Relaxed surfaces of Ti2ZrTe (I-4)

Miller indices refer to the conventional cell with roughly a = 10.8 Å, c = 5.5 Å. A slab's termination, or an adsorbate's site, needn't be the most stable one. Unless it was free, the lattice is the bulk crystal's, which may come from another functional.

A (110) slab (8 Te, 16 Ti and 8 Zr atoms, net moment 2.3 μB), relaxed in r2SCAN with the first 12 atoms held:
32
Lattice="5.5252 0 0 2.7626 7.6285 0 0 0 28.7455" pbc="T T F"
Ti 4.505 0.155 11.931
Te 2.666 2.336 12.394
Te 5.621 5.793 12.894
Zr 5.455 2.859 13.104
Zr 2.833 5.083 13.417
Ti 1.243 0.246 13.617
Ti 6.768 7.382 15.128
Zr 2.833 2.546 15.328
Zr 5.455 4.77 15.641
Te 5.621 1.835 15.851
Te 2.666 5.293 16.352
Ti 4.505 7.473 16.814
Te 3.915 1.908 7.304
Te 6.681 5.466 7.433
Zr 1.155 2.571 8.176
Zr 3.925 4.848 8.296
Ti 5.296 7.504 8.935
Ti 8.033 7.501 8.939
Ti 4.134 2.674 10.065
Ti 6.789 4.734 10.316
Ti 1.009 1.353 10.664
Ti 3.857 6.131 10.821
Ti 3.857 1.497 17.925
Ti 6.535 6.276 18.081
Ti 1.264 2.894 18.429
Ti 4.134 4.954 18.68
Ti 2.508 0.127 19.806
Ti 5.296 0.124 19.81
Zr 3.925 2.781 20.45
Zr 6.68 5.058 20.57
Te 1.156 2.162 21.313
Te 3.915 5.72 21.441

A (110) slab (8 Te, 16 Ti and 8 Zr atoms, net moment 2.8 μB), relaxed in r2SCAN with the first 16 atoms held:
32
Lattice="5.5252 0 0 2.7626 7.6285 0 0 0 28.7455" pbc="T T F"
Te 3.915 1.908 6.054
Te 6.681 5.466 6.183
Zr 1.155 2.571 6.926
Zr 3.925 4.848 7.046
Ti 5.296 7.504 7.685
Ti 8.033 7.501 7.689
Ti 4.134 2.674 8.815
Ti 6.789 4.734 9.066
Ti 1.009 1.353 9.414
Ti 3.857 6.131 9.571
Ti 4.505 0.155 10.681
Te 2.666 2.336 11.144
Te 5.621 5.793 11.644
Zr 5.455 2.859 11.854
Zr 2.833 5.083 12.167
Ti 1.243 0.246 12.367
Ti 6.792 7.504 13.737
Zr 2.872 2.601 14.069
Zr 5.569 4.836 14.439
Te 5.702 1.928 14.584
Te 2.845 5.412 14.988
Ti 1.715 0.043 15.895
Ti 4.021 1.575 16.713
Ti 6.707 6.361 16.815
Ti 1.372 2.926 17.235
Ti 4.253 5.085 17.438
Ti 2.698 0.204 18.6
Ti 5.481 0.206 18.56
Zr 4.093 2.888 19.206
Zr 6.857 5.122 19.307
Te 1.323 2.236 20.119
Te 4.089 5.808 20.22

A (110) slab with CO added as an adsorbate (1 C, 1 O, 16 Te, 32 Ti and 16 Zr atoms, net moment 5.6 μB), relaxed in r2SCAN with the first 32 atoms held:
66
Lattice="2.7626 7.6285 0 -11.0504 0 0 0 0 28.7455" pbc="T T F"
Te -7.135 1.908 6.054
Te -1.61 1.908 6.054
Te -4.369 5.466 6.183
Te 1.156 5.466 6.183
Zr -9.895 2.571 6.926
Zr -4.37 2.571 6.926
Zr -7.125 4.848 7.046
Zr -1.6 4.848 7.046
Ti -5.754 7.504 7.685
Ti -3.017 7.501 7.689
Ti -0.229 7.504 7.685
Ti 2.508 7.501 7.689
Ti -6.917 2.674 8.815
Ti -1.392 2.674 8.815
Ti -4.261 4.734 9.066
Ti 1.264 4.734 9.066
Ti -10.041 1.353 9.414
Ti -4.516 1.353 9.414
Ti -7.194 6.131 9.571
Ti -1.668 6.131 9.571
Ti -6.545 0.155 10.681
Ti -1.02 0.155 10.681
Te -8.384 2.336 11.144
Te -2.859 2.336 11.144
Te -5.429 5.793 11.644
Te 0.096 5.793 11.644
Zr -5.595 2.859 11.854
Zr -0.07 2.859 11.854
Zr -8.218 5.083 12.167
Zr -2.693 5.083 12.167
Ti -9.807 0.246 12.367
Ti -4.282 0.246 12.367
Ti -4.265 7.505 13.726
Ti 1.269 7.487 13.768
Zr -8.188 2.601 14.072
Zr -2.656 2.602 14.068
Zr -5.487 4.836 14.431
Zr 0.042 4.824 14.457
Te -5.352 1.925 14.581
Te 0.171 1.923 14.575
Te -8.218 5.395 15.009
Te -2.683 5.422 14.969
Ti -9.33 0.034 15.869
Ti -3.786 0.031 15.863
Ti -7.037 1.548 16.694
Ti -1.511 1.613 16.699
Ti -4.341 6.358 16.794
Ti 1.19 6.419 16.825
Ti -9.68 2.926 17.218
Ti -4.15 2.882 17.223
Ti -6.775 5.12 17.437
Ti -1.271 5.095 17.416
Ti -8.322 0.18 18.615
Ti -5.596 0.174 18.575
Ti -2.921 0.263 18.604
Ti 0.055 0.291 18.558
Zr -6.95 2.912 19.144
Zr -1.436 2.809 19.306
Zr -4.17 5.064 19.26
Zr 1.354 5.146 19.413
C 1.365 7.121 19.86
O -1.407 0.789 20.077
Te -4.315 2.238 20.142
Te -9.596 2.267 20.178
Te -6.813 5.74 20.247
Te -1.533 5.709 20.24
